Relaxed surfaces of Nb5Si3 (I4/mcm)

Miller indices refer to the conventional cell with roughly a = 6.6 Å, c = 11.9 Å. A slab's termination, or an adsorbate's site, needn't be the most stable one. Unless it was free, the lattice is the bulk crystal's, which may come from another functional.

A (112) slab (30 Nb and 18 Si atoms), relaxed in r2SCAN with the first 16 atoms held:
48
Lattice="7.5486 0 0 0 9.3141 0 0 0 24.9621" pbc="T T F"
Nb 0.911 6.986 11.055
Si 2.338 0 11.185
Si 2.338 4.657 11.185
Si 6.112 5.787 11.185
Si 6.112 8.184 11.185
Nb 3.765 6.986 11.315
Si 5.373 2.329 12.128
Nb 7.503 0.778 12.275
Nb 7.503 3.879 12.275
Nb 2.805 2.329 12.54
Nb 4.676 0 13.018
Nb 4.676 4.657 13.018
Nb 6.546 6.986 13.496
Nb 1.848 5.435 13.76
Nb 1.848 8.536 13.76
Si 3.978 6.986 13.907
Si 1.439 1.148 7.419
Si 1.439 3.509 7.419
Si 5.217 0.067 7.701
Nb 3.767 2.329 7.677
Si 5.217 4.59 7.701
Nb 6.624 2.329 7.85
Si 0.768 6.986 8.333
Nb 2.814 5.389 8.643
Nb 2.814 8.583 8.643
Nb 5.606 6.986 8.889
Nb 7.512 4.675 9.241
Nb 7.512 9.296 9.241
Nb 1.881 2.329 9.831
Nb 4.693 0.798 10.176
Nb 4.693 3.859 10.176
Si 6.881 2.329 10.297
Nb 5.592 2.329 14.676
Si 7.054 0.003 14.816
Si 7.054 4.654 14.816
Si 3.229 1.125 14.875
Si 3.229 3.532 14.875
Nb 0.913 2.329 15.005
Nb 4.704 5.376 15.823
Nb 4.704 8.596 15.823
Si 2.59 6.986 16.116
Nb 7.487 6.986 16.088
Nb 1.712 0.045 16.639
Nb 1.712 4.612 16.639
Nb 3.83 2.329 17.084
Nb 6.524 1.002 17.174
Nb 6.524 3.655 17.174
Si 1.213 2.329 17.801

A (112) slab (60 Nb and 36 Si atoms), relaxed in r2SCAN:
96
Lattice="9.3141 0 0 0 15.0973 0 0 0 25.7755" pbc="T T F"
Nb 4.672 14.796 7.596
Nb 9.299 14.796 7.596
Si 2.329 0.762 7.902
Nb 2.329 5.695 8.139
Si 2.329 8.317 8.148
Nb 2.329 13.212 8.121
Nb 0.856 2.93 8.321
Nb 3.801 2.93 8.321
Nb 0.859 10.551 8.312
Nb 3.798 10.551 8.312
Si 5.802 1.474 8.985
Si 8.169 1.474 8.985
Si 5.791 8.984 8.965
Si 8.18 8.984 8.965
Si 4.708 5.215 9.231
Si 9.263 5.215 9.231
Si 4.73 12.776 9.267
Si 9.241 12.776 9.267
Nb 6.986 14.221 9.329
Nb 6.986 3.794 9.465
Nb 6.986 6.671 9.515
Nb 6.986 11.313 9.456
Nb 0.761 0.035 10.247
Nb 3.896 0.035 10.247
Si 2.329 2.106 10.188
Nb 0.717 7.609 10.184
Nb 3.94 7.609 10.184
Si 2.329 9.683 10.182
Nb 2.329 4.776 10.585
Nb 2.329 12.344 10.631
Nb 4.667 2.869 11.017
Nb 9.304 2.869 11.017
Nb 4.668 10.427 11.021
Nb 9.303 10.427 11.021
Nb 6.986 1.027 11.483
Nb 6.986 8.573 11.483
Nb 5.427 5.722 11.811
Nb 8.545 5.722 11.811
Nb 5.432 13.264 11.847
Nb 8.539 13.264 11.847
Si 6.986 3.575 11.955
Si 6.986 11.118 11.97
Nb 2.329 1.954 12.732
Nb 2.329 9.506 12.735
Si 4.668 0.535 12.888
Si 9.303 0.535 12.888
Si 1.122 4.312 12.876
Si 3.535 4.312 12.876
Si 0.006 8.084 12.888
Si 4.651 8.084 12.888
Si 1.122 11.856 12.899
Si 3.535 11.856 12.899
Nb 2.329 6.662 13.04
Nb 2.329 14.214 13.044
Si 6.986 5.05 13.806
Si 6.986 12.593 13.821
Nb 5.432 2.904 13.928
Nb 8.539 2.904 13.928
Nb 5.427 10.446 13.965
Nb 8.545 10.446 13.965
Nb 6.986 0.043 14.293
Nb 6.986 7.595 14.293
Nb 4.668 5.741 14.754
Nb 9.303 5.741 14.754
Nb 4.667 13.299 14.758
Nb 9.304 13.299 14.758
Nb 2.329 3.824 15.144
Nb 2.329 11.392 15.19
Nb 0.761 1.036 15.529
Nb 3.896 1.036 15.529
Si 2.329 6.485 15.594
Nb 0.717 8.559 15.592
Nb 3.94 8.559 15.592
Si 2.329 14.062 15.588
Nb 6.986 4.855 16.32
Nb 6.986 9.497 16.26
Nb 6.986 12.374 16.311
Nb 6.986 1.947 16.447
Si 4.73 3.392 16.508
Si 9.241 3.392 16.508
Si 4.708 10.953 16.544
Si 9.263 10.953 16.544
Si 5.791 7.184 16.811
Si 8.18 7.184 16.811
Si 5.802 14.695 16.791
Si 8.169 14.695 16.791
Nb 0.859 5.617 17.464
Nb 3.798 5.617 17.464
Nb 0.856 13.238 17.454
Nb 3.801 13.238 17.454
Si 2.329 7.851 17.628
Nb 2.329 10.473 17.637
Nb 2.329 2.956 17.654
Si 2.329 0.309 17.874
Nb 4.672 1.372 18.179
Nb 9.299 1.372 18.179

A (213) slab (50 Nb and 30 Si atoms), relaxed in r2SCAN with the first 26 atoms held:
80
Lattice="7.5486 0 0 2.8731 14.444 0 0 0 26.0065" pbc="T T F"
Si 7.013 12.119 10.935
Nb 1.802 7.149 11.526
Si 4.14 2.18 12.117
Nb 4.63 12.595 12.187
Si 7.914 3.273 12.404
Nb 6.524 7.714 12.441
Si 10.048 14.132 12.438
Nb 2.713 4.465 12.582
Nb 3.673 9.28 12.579
Nb 9.351 11.654 12.708
Nb 5.567 4.399 12.833
Nb 7.48 14.027 12.836
Nb 1.757 1.15 12.974
Si 7.914 5.591 13.012
Si 8.654 9.176 12.977
Nb 6.524 10.713 13.228
Si 4.14 6.684 13.299
Nb 6.478 1.715 13.89
Si 4.14 11.189 14.48
Nb 1.757 7.16 14.551
Nb 3.65 2.279 14.805
Si 7.175 8.697 14.802
Si 7.914 12.282 14.767
Nb 0.8 3.846 14.943
Nb 2.713 13.474 14.946
Nb 6.478 6.219 15.071
Si 5.381 10.56 7.515
Si 9.889 13.051 7.564
Si 6.102 14.148 7.558
Nb 7.497 9.118 7.768
Nb 1.682 4.125 7.909
Si 3.218 2.04 8.008
Si 3.954 5.591 8.035
Nb 6.615 5.764 8.038
Nb 4.809 8.058 8.003
Nb 5.555 0.753 8.179
Nb 2.718 10.499 8.157
Nb 0.879 0.792 8.255
Nb 7.473 12.041 8.292
Si 6.983 3.047 8.557
Nb 1.761 7.118 8.639
Nb 4.621 12.584 9.031
Nb 4.614 3.536 9.675
Si 6.996 7.629 9.841
Si 3.259 8.71 9.977
Si 2.541 5.125 10.066
Nb 3.659 0.285 10.182
Nb 5.585 9.915 10.182
Nb 9.353 13.142 10.151
Nb 1.792 2.638 10.296
Nb 7.441 5.024 10.48
Nb 8.439 9.841 10.472
Si 1.118 0.129 10.642
Nb 4.637 6.576 10.573
Si 3.258 11.028 10.64
Nb 6.511 1.696 10.884
Nb 4.624 8.566 15.226
Nb 5.572 13.387 15.235
Nb 9.352 10.157 15.268
Si 5.023 0.15 15.428
Si 5.727 3.73 15.352
Si 1.298 1.24 15.597
Nb 3.649 5.287 15.673
Nb 6.539 10.721 16.373
Nb 6.509 1.738 16.785
Si 1.3 5.803 16.879
Nb 3.683 11.274 17.113
Nb 7.4 8.062 17.176
Nb 2.724 8.046 17.291
Nb 8.428 12.804 17.254
Nb 3.481 0.768 17.388
Nb 1.715 3.165 17.385
Si 5.088 6.859 17.414
Si 4.37 3.218 17.497
Nb 6.524 4.737 17.53
Nb 3.646 14.185 17.653
Si 5.053 9.193 17.863
Si 8.82 10.249 17.86
Si 5.769 12.736 17.901
Nb 3.352 5.347 18.44

A (102) slab (50 Nb and 30 Si atoms), relaxed in r2SCAN:
80
Lattice="6.5861 0 0 0 17.7393 0 0 0 24.7587" pbc="T T F"
Si 2.337 4.621 7.257
Si 4.249 13.491 7.257
Nb 2.073 1.874 7.591
Nb 4.513 10.744 7.591
Nb 6.535 4.09 8.046
Nb 1.083 6.771 7.998
Si 3.306 8.43 8.014
Nb 0.051 12.96 8.046
Nb 5.503 15.641 7.998
Si 3.28 17.3 8.014
Nb 5.384 1.166 8.234
Si 4.092 3.375 8.216
Nb 1.202 10.035 8.234
Si 2.494 12.245 8.216
Nb 4.244 5.951 8.694
Nb 2.342 14.82 8.694
Si 0.737 2.194 9.624
Nb 5.524 8.392 9.586
Si 5.85 11.063 9.624
Nb 1.062 17.262 9.586
Nb 2.159 4.333 9.984
Nb 4.427 13.202 9.984
Nb 3.25 1.553 10.101
Nb 3.336 10.422 10.101
Si 6.523 5.926 10.197
Si 0.063 14.796 10.197
Nb 2.173 7.507 10.337
Nb 4.413 16.377 10.337
Nb 5.383 3.535 10.704
Nb 1.203 12.405 10.704
Si 5.695 0.894 10.751
Si 0.891 9.764 10.751
Nb 4.357 5.95 11.824
Si 4.148 8.585 11.785
Nb 2.229 14.82 11.824
Si 2.438 17.455 11.785
Nb 1.059 1.904 12.212
Nb 5.527 10.774 12.212
Si 3.229 3.524 12.379
Nb 0 7.958 12.379
Si 3.357 12.393 12.379
Nb 0 16.828 12.379
Nb 1.059 5.143 12.546
Nb 5.527 14.012 12.546
Nb 4.357 1.097 12.935
Nb 2.229 9.966 12.935
Si 2.438 7.332 12.974
Si 4.148 16.201 12.974
Si 5.695 6.153 14.007
Si 0.891 15.022 14.007
Nb 5.383 3.512 14.055
Nb 1.203 12.381 14.055
Nb 4.413 8.409 14.421
Nb 2.173 17.279 14.421
Si 6.523 1.121 14.562
Si 0.063 9.991 14.562
Nb 3.25 5.494 14.657
Nb 3.336 14.364 14.657
Nb 2.159 2.714 14.775
Nb 4.427 11.584 14.775
Si 0.737 4.853 15.134
Si 5.85 13.723 15.134
Nb 1.062 7.525 15.173
Nb 5.524 16.394 15.173
Nb 4.244 1.096 16.065
Nb 2.342 9.966 16.065
Si 4.092 3.672 16.542
Nb 5.384 5.882 16.524
Si 2.494 12.541 16.542
Nb 1.202 14.751 16.524
Nb 6.535 2.957 16.712
Si 3.28 7.486 16.745
Nb 0.051 11.827 16.712
Si 3.306 16.356 16.745
Nb 1.083 0.276 16.761
Nb 5.503 9.146 16.761
Nb 2.073 5.173 17.167
Nb 4.513 14.043 17.167
Si 2.337 2.426 17.501
Si 4.249 11.296 17.501

A (110) slab (60 Nb and 36 Si atoms), relaxed in r2SCAN with the first 38 atoms held:
96
Lattice="7.5486 0 0 3.6047 14.6606 0 0 0 28.7512" pbc="T T F"
Si 6.112 1.833 11.695
Si 7.914 9.163 11.695
Nb 1.848 4.407 12.047
Nb 4.63 6.588 12.047
Nb 3.65 11.738 12.047
Nb 6.432 13.918 12.047
Nb 0 0 12.825
Si 2.338 1.833 12.825
Nb 4.676 3.665 12.825
Si 7.013 5.498 12.825
Nb 1.802 7.33 12.825
Si 4.14 9.163 12.825
Nb 6.478 10.995 12.825
Si 8.816 12.828 12.825
Nb 4.721 0.742 13.603
Nb 7.503 2.923 13.603
Nb 6.524 8.073 13.603
Nb 9.305 10.253 13.603
Si 3.239 5.498 13.955
Si 5.041 12.828 13.955
Nb 1.871 0.478 15.154
Si 6.851 0.889 15.154
Si 5.373 2.776 15.154
Nb 2.805 3.187 15.154
Nb 5.586 5.368 15.154
Nb 8.44 5.628 15.154
Nb 3.673 7.808 15.154
Si 8.654 8.22 15.154
Si 7.175 10.106 15.154
Nb 4.607 10.518 15.154
Nb 7.389 12.698 15.154
Nb 10.243 12.958 15.154
Si 3.239 5.498 16.352
Si 5.041 12.828 16.352
Nb 4.721 0.742 16.704
Nb 7.503 2.923 16.704
Nb 6.524 8.073 16.704
Nb 9.305 10.253 16.704
Nb 7.511 2.931 7.716
Nb 9.314 10.261 7.716
Nb 0.131 0.011 8.197
Si 2.29 1.834 8.212
Nb 4.715 3.789 8.197
Si 7.002 5.451 8.213
Nb 1.934 7.341 8.197
Si 4.093 9.164 8.212
Nb 6.518 11.119 8.197
Si 8.805 12.781 8.213
Si 5.9 1.666 9.105
Nb 1.795 4.366 9.082
Nb 4.754 6.686 9.099
Si 7.702 8.996 9.105
Nb 3.598 11.696 9.082
Nb 6.556 14.016 9.099
Nb 0.866 1.721 10.52
Nb 3.759 1.998 10.517
Nb 6.553 4.096 10.52
Si 4.013 4.575 10.477
Si 2.528 6.47 10.478
Nb 7.514 6.838 10.517
Nb 2.669 9.051 10.52
Nb 5.561 9.328 10.517
Nb 8.355 11.426 10.52
Si 5.815 11.905 10.477
Si 4.33 13.801 10.478
Nb 9.316 14.168 10.517
Si 2.342 1.829 17.453
Nb 4.664 3.679 17.512
Si 7.01 5.503 17.453
Nb 1.813 7.315 17.513
Si 4.144 9.159 17.453
Nb 6.466 11.009 17.512
Si 8.812 12.833 17.453
Nb 3.615 14.646 17.513
Nb 1.852 4.411 18.271
Nb 3.655 11.741 18.271
Nb 4.626 6.585 18.357
Nb 6.428 13.915 18.357
Si 6.089 1.815 18.61
Si 7.891 9.145 18.61
Nb 0.881 1.684 19.643
Nb 6.521 4.119 19.642
Nb 2.683 9.015 19.643
Nb 8.323 11.449 19.642
Nb 3.757 2.036 19.684
Nb 7.549 6.827 19.684
Nb 5.559 9.366 19.684
Nb 9.352 14.158 19.684
Si 3.956 4.566 20.046
Si 2.505 6.418 20.046
Si 5.759 11.896 20.046
Si 4.307 13.748 20.046
Nb 1.459 4.102 20.89
Nb 3.261 11.432 20.89
Si 6.112 1.833 20.982
Si 7.914 9.163 20.982

A (310) slab (50 Nb and 30 Si atoms), relaxed in r2SCAN:
80
Lattice="11.8817 0 0 -5.9409 10.4135 0 0 0 24.1215" pbc="T T F"
Si 0 2.026 7.302
Si 5.941 0.49 7.706
Si 0 5.707 7.698
Nb 4.168 2.362 7.785
Nb 7.714 2.362 7.785
Nb 3.785 5.796 7.866
Nb 8.097 5.796 7.866
Nb 0 8.261 7.907
Nb 5.941 8.327 7.899
Si 5.941 4.189 8.002
Si -3.134 8.404 7.953
Si 3.134 8.404 7.953
Nb 1.705 0.421 8.376
Nb 10.176 0.421 8.376
Nb -1.744 3.704 8.361
Nb 1.744 3.704 8.361
Si 5.941 6.256 9.354
Nb -1.769 6.613 9.619
Nb 1.769 6.613 9.619
Nb -1.761 10.049 9.555
Nb 1.761 10.049 9.555
Nb 5.941 2.103 9.895
Si 5.941 9.863 9.947
Nb 0 2.092 10.012
Si 2.974 2.077 10.049
Si 8.908 2.077 10.049
Si 0 4.713 9.963
Nb 4.193 4.539 10.289
Nb 7.689 4.539 10.289
Nb -4.21 7.963 10.377
Nb 4.21 7.963 10.377
Si 0 8.304 10.442
Si 5.941 0.034 11.498
Nb 1.752 0.348 11.697
Nb 10.13 0.348 11.697
Nb -1.745 3.829 11.725
Nb 1.745 3.829 11.725
Si 5.941 3.648 11.99
Si -2.966 6.248 12.061
Nb 0 6.248 12.061
Si 2.966 6.248 12.061
Nb 5.941 6.248 12.061
Si 5.941 8.848 12.132
Nb 4.189 1.735 12.424
Nb 7.693 1.735 12.424
Nb -1.745 8.668 12.397
Nb 1.745 8.668 12.397
Si 0 2.049 12.624
Si 0 4.192 13.68
Nb 4.21 4.533 13.744
Nb 7.672 4.533 13.744
Nb -4.193 7.957 13.832
Nb 4.193 7.957 13.832
Si 2.967 0.006 14.073
Si 8.915 0.006 14.073
Nb 0 10.405 14.109
Si 5.941 2.633 14.175
Si 0 7.783 14.159
Nb 5.941 10.393 14.227
Nb -1.769 5.884 14.503
Nb 1.769 5.884 14.503
Nb 1.761 2.448 14.567
Nb 10.121 2.448 14.567
Si 5.941 6.24 14.767
Nb 4.236 1.662 15.745
Nb 7.646 1.662 15.745
Nb -1.744 8.792 15.76
Nb 1.744 8.792 15.76
Si 5.941 8.307 16.119
Si 3.134 4.092 16.168
Si 8.748 4.092 16.168
Nb 0 4.235 16.215
Nb 5.941 4.169 16.223
Nb -3.785 6.7 16.256
Nb 3.785 6.7 16.256
Nb -4.168 10.134 16.337
Nb 4.168 10.134 16.337
Si 0 1.593 16.416
Si 0 6.789 16.423
Si 5.941 0.056 16.82

A (101) slab (20 Nb and 12 Si atoms), relaxed in r2SCAN with the first 13 atoms held:
32
Lattice="6.5861 0 0 -3.293 6.7925 0 0 0 25.9774" pbc="T T F"
Nb 1.096 0.481 10.909
Nb 0 5.196 11.011
Nb 2.197 3.119 11.113
Si 4.141 4.785 11.753
Nb -1.096 2.585 12.076
Si 3.293 1.002 12.451
Nb 2.197 6.21 12.827
Si 0.847 4.01 13.15
Nb -1.096 5.677 13.789
Nb 3.293 3.6 13.892
Nb 1.096 1.522 13.994
Si -0.847 3.189 14.633
Nb 4.389 0.989 14.956
Si 4.041 0.383 7.274
Nb -0.104 0.243 8.219
Nb 2.362 2.145 8.347
Nb 1.097 4.727 8.423
Si -0.968 6.286 8.626
Nb 4.341 4.096 9.25
Si -0.017 2.585 9.572
Nb 4.349 0.982 9.954
Si 2.49 5.641 10.26
Si 3.319 6.241 15.325
Nb 1.146 4.654 15.632
Si 2.44 2.374 16.029
Nb 4.323 4.078 16.587
Nb -1.072 6.722 16.809
Nb -0.014 2.038 16.86
Si 4.123 1.619 17.748
Nb 2.128 6.116 17.66
Si -0.074 4.572 18.016
Nb 2.076 3.243 18.339

A (114) slab (50 Nb and 30 Si atoms), relaxed in r2SCAN with the first 26 atoms held:
80
Lattice="9.3141 0 0 4.6571 11.0475 0 0 0 27.1212" pbc="T T F"
Nb 10.092 10.035 11.384
Nb 13.193 10.035 11.384
Nb 2.329 2.9 11.742
Si 6.986 6.168 11.754
Nb 6.986 8.728 12.218
Si 3.527 5.158 12.399
Si 10.444 5.158 12.399
Nb 6.986 1.588 12.579
Si 6.986 4.147 13.043
Nb 11.643 7.415 13.055
Nb 0.778 0.281 13.413
Nb 3.879 0.281 13.413
Nb 4.657 3.195 13.651
Nb 9.314 3.195 13.651
Si 4.657 8.718 13.651
Si 9.314 8.718 13.651
Nb 5.435 6.108 13.889
Nb 8.536 6.108 13.889
Nb 11.643 10.021 14.247
Si 2.329 2.242 14.259
Nb 2.329 4.801 14.723
Si 5.787 1.232 14.903
Si 8.184 1.232 14.903
Nb 6.986 8.709 15.084
Si 2.329 0.221 15.548
Nb 6.986 3.489 15.559
Si 5.808 1.947 7.357
Si 8.163 1.947 7.357
Nb 6.986 9.583 7.727
Si 2.329 1.126 7.923
Nb 6.986 4.023 8.383
Nb 0.063 0.046 8.634
Nb 4.594 0.046 8.634
Nb 3.989 8.051 8.574
Nb 9.982 8.051 8.574
Si 4.724 5.53 8.748
Si 9.247 5.53 8.748
Nb 3.937 2.903 8.946
Nb 10.034 2.903 8.946
Si 11.643 10.062 8.891
Nb 6.986 6.83 9.322
Nb 6.986 1.536 9.762
Si 5.794 9.12 9.913
Si 8.177 9.12 9.913
Nb 2.329 5.433 9.966
Nb 2.329 0.312 10.55
Si 11.643 8.111 10.508
Nb 5.441 4.156 10.951
Nb 8.53 4.156 10.951
Nb 4.654 7.121 11.136
Nb 9.317 7.121 11.136
Si 4.655 1.568 11.15
Si 9.316 1.568 11.15
Nb 3.856 7.399 15.949
Nb 10.115 7.399 15.949
Si 4.651 4.825 16.139
Si 9.321 4.825 16.139
Nb 4.653 10.319 16.174
Nb 9.318 10.319 16.174
Nb 3.865 2.241 16.373
Nb 10.106 2.241 16.373
Nb 6.986 6.077 16.777
Si 11.643 9.341 16.804
Nb 6.986 0.99 17.349
Si 5.794 8.325 17.401
Si 8.177 8.325 17.401
Nb 2.329 4.862 17.542
Nb 6.986 10.674 17.994
Nb 5.455 3.493 18.283
Nb 8.516 3.493 18.283
Si 11.643 7.361 18.511
Si 4.594 0.913 18.631
Si 9.377 0.913 18.631
Nb 4.714 6.299 18.613
Nb 9.258 6.299 18.613
Nb 3.986 9.411 18.723
Nb 9.986 9.411 18.723
Nb 2.329 2.43 18.76
Si 6.986 5.24 19.432
Nb 6.986 7.813 19.565

A (103) slab (30 Nb and 18 Si atoms), relaxed in r2SCAN with the first 20 atoms held:
48
Lattice="6.5861 0 0 -3.293 11.5278 0 0 0 24.6516" pbc="T T F"
Nb 1.096 0.211 10.419
Si 0.847 8.219 10.473
Nb 4.389 4.273 10.784
Si 3.293 1.77 10.885
Nb 1.096 10.796 10.986
Si 4.141 6.849 11.297
Nb 1.096 3.33 11.351
Nb 0 6.123 11.734
Nb -1.096 8.917 12.116
Si 2.446 5.397 12.17
Nb 5.49 1.451 12.481
Si 3.293 10.476 12.582
Nb 2.197 7.974 12.683
Nb 2.197 0.508 13.048
Si -0.847 4.027 12.994
Nb 3.293 3.301 13.431
Nb 4.389 6.094 13.813
Si 0.847 2.575 13.868
Nb 1.096 10.157 14.178
Si 0 7.654 14.279
Si 3.321 7.456 7.61
Nb -2.103 9.797 7.568
Si 0.915 0.974 7.727
Nb 4.151 4.753 8.078
Nb 1.157 8.993 8.079
Nb 3.308 0.337 8.445
Si 2.463 11.127 8.532
Nb 2.161 2.988 8.83
Si -0.006 4.616 9.211
Nb -1.126 7.068 9.166
Nb 5.532 2.11 9.255
Nb 2.19 6.108 9.583
Si -0.791 9.698 9.628
Nb 3.296 8.98 10.003
Nb 1.082 5.186 14.377
Si 4.115 1.144 14.619
Nb -2.157 9.232 14.761
Nb -0.015 0.446 15.122
Nb 5.366 3.22 15.441
Nb 2.296 7.385 15.736
Si -0.891 11.272 15.785
Nb 2.288 2.359 15.913
Si 3.267 4.81 15.918
Nb -1.096 6.395 16.254
Si 2.553 9.874 16.583
Nb 0.076 9.07 16.704
Nb 4.538 0.514 16.988
Si -2.364 8.314 17.31

A (211) slab (40 Nb and 24 Si atoms), relaxed in r2SCAN with the first 25 atoms held:
64
Lattice="7.5486 0 0 -1.0708 11.9411 0 0 0 25.8896" pbc="T T F"
Nb -0.069 5.402 10.777
Si 1.267 11.812 10.964
Nb 1.848 2.546 11.251
Nb 3.65 10.505 11.255
Nb 2.713 7.41 11.628
Nb 4.676 1.559 11.678
Nb 5.567 7.649 11.729
Nb -0.046 0.572 12.105
Nb 4.63 4.554 12.102
Si 7.013 3.246 12.393
Nb 0.8 9.657 12.579
Si 5.781 10.036 12.74
Si 0.366 7.062 12.782
Nb 1.802 4.934 13.108
Si 3.239 2.805 13.434
Si 4.302 11.773 13.476
Nb 2.805 0.21 13.636
Si 4.14 6.621 13.822
Nb 6.524 5.314 14.114
Nb 3.65 9.295 14.11
Nb 5.586 2.218 14.486
Nb 6.478 8.308 14.537
Nb 0.892 2.458 14.588
Nb 1.757 7.322 14.964
Nb 6.432 11.303 14.961
Si 6.055 1.208 7.625
Nb 4.855 3.515 7.551
Si -0.312 10.148 7.652
Si 7.039 5.166 8.142
Nb 4.69 10.553 8.109
Nb 1.769 3.677 8.518
Nb 6.555 7.791 8.545
Nb 0.902 0.594 8.84
Nb 1.797 6.682 8.757
Nb 3.778 0.922 8.989
Nb 1.744 9.819 9.241
Nb 4.692 5.739 9.379
Si 4.079 8.358 9.414
Nb 6.535 2.926 9.677
Si 6.124 0.348 9.909
Si 3.968 3.288 9.865
Nb 6.468 10.123 10.238
Si 2.483 5.033 10.603
Si 0.436 7.996 10.558
Si 1.27 9.998 15.21
Nb 3.652 4.449 15.377
Si 3.16 1.845 15.632
Si 1.09 4.865 15.667
Nb 3.605 11.69 15.967
Si 5.032 9.535 16.281
Nb 4.624 6.928 16.479
Si -0.359 6.592 16.576
Nb 6.35 4.074 16.694
Si 7.063 1.492 16.805
Nb 1.833 0.033 16.961
Nb -0.159 9.042 17.201
Nb 2.705 9.294 17.34
Nb 1.825 3.128 17.404
Nb 2.096 6.388 17.581
Nb 4.563 2.094 17.655
Si 4.03 4.639 18.013
Nb 5.325 11.257 18.126
Si 5.046 8.681 18.482
Si 2.806 11.675 18.544

A (100) slab (40 Nb and 24 Si atoms), relaxed in r2SCAN with the first 22 atoms held:
64
Lattice="6.5861 0 0 0 11.8817 0 0 0 27.1047" pbc="T T F"
Si 0.847 0 11.531
Si 5.739 5.941 11.531
Nb 5.49 1.767 11.779
Nb 1.096 4.174 11.779
Nb 1.096 7.708 11.779
Nb 5.49 10.114 11.779
Nb 2.197 1.767 12.88
Nb 4.389 4.174 12.88
Nb 4.389 7.708 12.88
Nb 2.197 10.114 12.88
Si 4.141 0 13.129
Si 2.446 5.941 13.129
Nb 0 0 13.976
Si 0 2.97 13.976
Nb 0 5.941 13.976
Si 0 8.911 13.976
Si 2.446 0 14.824
Si 4.141 5.941 14.824
Nb 4.389 1.767 15.072
Nb 2.197 4.174 15.072
Nb 2.197 7.708 15.072
Nb 4.389 10.114 15.072
Nb 0.009 0 7.444
Nb 6.577 5.941 7.444
Si 0 2.97 7.524
Si 0 8.911 7.524
Si 2.517 0 8.061
Si 4.069 5.941 8.061
Nb 4.464 1.705 8.608
Nb 2.122 4.236 8.608
Nb 2.122 7.646 8.608
Nb 4.464 10.177 8.608
Nb 1.132 1.732 9.577
Nb 5.454 4.209 9.577
Nb 5.454 7.673 9.577
Nb 1.132 10.15 9.577
Si 5.79 0 9.844
Si 0.796 5.941 9.844
Nb 3.306 0 10.663
Si 3.293 2.97 10.658
Nb 3.28 5.941 10.663
Si 3.293 8.911 10.658
Nb 1.096 1.76 16.197
Nb 5.49 4.181 16.197
Nb 5.49 7.701 16.197
Nb 1.096 10.121 16.197
Si 5.769 0 16.49
Si 0.817 5.941 16.49
Si 3.293 2.97 17.159
Si 3.293 8.911 17.159
Nb 3.292 0 17.279
Nb 3.294 5.941 17.279
Nb 5.451 1.845 18.294
Nb 1.136 4.096 18.294
Nb 1.136 7.786 18.294
Nb 5.451 10.036 18.294
Si 0.808 0 18.39
Si 5.778 5.941 18.39
Nb 2.414 1.785 19.272
Nb 4.172 4.156 19.272
Nb 4.172 7.726 19.272
Nb 2.414 10.097 19.272
Si 4.174 0 19.842
Si 2.413 5.941 19.842

A (111) slab (50 Nb and 30 Si atoms), relaxed in r2SCAN:
80
Lattice="9.3141 0 0 -4.6571 12.7618 0 0 0 25.6835" pbc="T T F"
Si 2.367 1.203 7.419
Si 0.049 4.646 7.646
Nb -3.824 11.921 8.092
Nb -0.807 11.914 8.09
Nb 7.091 3.363 8.214
Si 5.8 0.934 8.267
Si 8.164 0.87 8.282
Nb 0.131 7.247 8.529
Nb 4.536 7.374 8.552
Nb 2.335 5.164 8.741
Nb -2.337 9.201 8.662
Nb 0.73 2.463 9.078
Nb 3.891 2.466 9.227
Si -2.35 6.669 9.198
Nb 2.316 11.495 9.37
Si 0.096 9.932 9.512
Si 4.56 9.967 9.529
Si 2.328 0.44 9.673
Nb 2.342 8.58 9.998
Nb -0.769 4.736 10.148
Nb 5.4 4.727 10.078
Nb 7.01 1.937 10.548
Nb 4.678 0.012 10.636
Nb 4.639 12.759 10.644
Si 1.138 6.389 10.686
Si 3.545 6.385 10.661
Nb -2.329 10.766 10.792
Nb -0.793 8.02 11.255
Nb 5.451 8.041 11.251
Nb 2.321 4.18 11.494
Si 6.964 5.996 11.726
Si 2.328 12.371 11.744
Si 0.017 2.746 11.769
Si 4.662 2.758 11.785
Nb 2.334 1.364 12.046
Nb 0.778 10.251 12.207
Nb 3.882 10.266 12.208
Nb 0 5.531 12.842
Nb 4.657 5.531 12.842
Nb 2.328 7.42 12.778
Si -3.54 11.913 12.849
Si -1.117 11.911 12.834
Nb 6.986 3.642 12.906
Nb 5.432 0.796 13.476
Nb 8.536 0.811 13.476
Nb -2.334 9.699 13.638
Si -0.017 8.316 13.915
Si 4.652 8.305 13.899
Si 2.329 11.453 13.94
Si 2.35 5.067 13.957
Nb -2.321 6.883 14.19
Nb 0.793 3.042 14.429
Nb 3.863 3.021 14.433
Nb 2.329 0.296 14.892
Si -1.138 4.674 14.998
Si 5.769 4.678 15.023
Nb 0.018 11.065 15.04
Nb 4.636 11.051 15.048
Nb 2.304 9.125 15.135
Nb 0.769 6.326 15.535
Nb 3.914 6.335 15.606
Nb 6.972 2.483 15.686
Si -2.328 10.622 16.011
Si -0.096 1.131 16.171
Si 4.755 1.095 16.154
Nb 2.341 12.329 16.314
Si 2.35 4.393 16.486
Nb 5.424 8.596 16.456
Nb -0.73 8.6 16.606
Nb 6.98 5.898 16.943
Nb 2.337 1.862 17.021
Nb 4.778 3.689 17.131
Nb -0.131 3.815 17.154
Si 3.514 10.128 17.417
Si 1.15 10.193 17.402
Nb 2.223 7.699 17.47
Nb -3.85 11.91 17.594
Nb -0.833 11.903 17.591
Si -0.049 6.417 18.037
Si -2.367 9.859 18.264
